Relaxed crystal structures

ScTi4N (C2/c), relaxed in r2SCAN:
{"group": "C2/c", "cell": {"a": 13.453, "b": 5.161, "c": 5.736, "beta": 104.37}, "sites": [["Sc", "4e", 0, 0.092, 0.25], ["Ti", "8f", 0.1064, 0.4281, 0.9437], ["Ti", "8f", 0.2074, 0.0667, 0.6718], ["N", "4c", 0.25, 0.25, 0]]}

ScHf4N (C2/c), relaxed in r2SCAN:
{"group": "C2/c", "cell": {"a": 14.211, "b": 5.531, "c": 6.107, "beta": 104.14}, "sites": [["Sc", "4e", 0, 0.0868, 0.25], ["Hf", "8f", 0.1032, 0.4267, 0.9465], ["Hf", "8f", 0.2047, 0.0722, 0.6663], ["N", "4c", 0.25, 0.25, 0]]}

YHf4N (C2/c), relaxed in r2SCAN:
{"group": "C2/c", "cell": {"a": 14.61, "b": 5.622, "c": 6.141, "beta": 104.14}, "sites": [["Y", "4e", 0, 0.0934, 0.25], ["Hf", "8f", 0.1071, 0.4259, 0.9446], ["Hf", "8f", 0.2091, 0.074, 0.6674], ["N", "4c", 0.25, 0.25, 0]]}

YZr4N (C2/c), relaxed in r2SCAN:
{"group": "C2/c", "cell": {"a": 14.893, "b": 5.695, "c": 6.233, "beta": 103.98}, "sites": [["Y", "4e", 0, 0.091, 0.25], ["Zr", "8f", 0.1087, 0.4268, 0.9447], ["Zr", "8f", 0.2083, 0.0688, 0.67], ["N", "4c", 0.25, 0.25, 0]]}

MgZr4N (C2/c), relaxed in r2SCAN:
{"group": "C2/c", "cell": {"a": 14.378, "b": 5.504, "c": 6.255, "beta": 104.42}, "sites": [["Mg", "4e", 0, 0.0621, 0.25], ["Zr", "8f", 0.1068, 0.4435, 0.9441], ["Zr", "8f", 0.2015, 0.0639, 0.6765], ["N", "4c", 0.25, 0.25, 0]]}
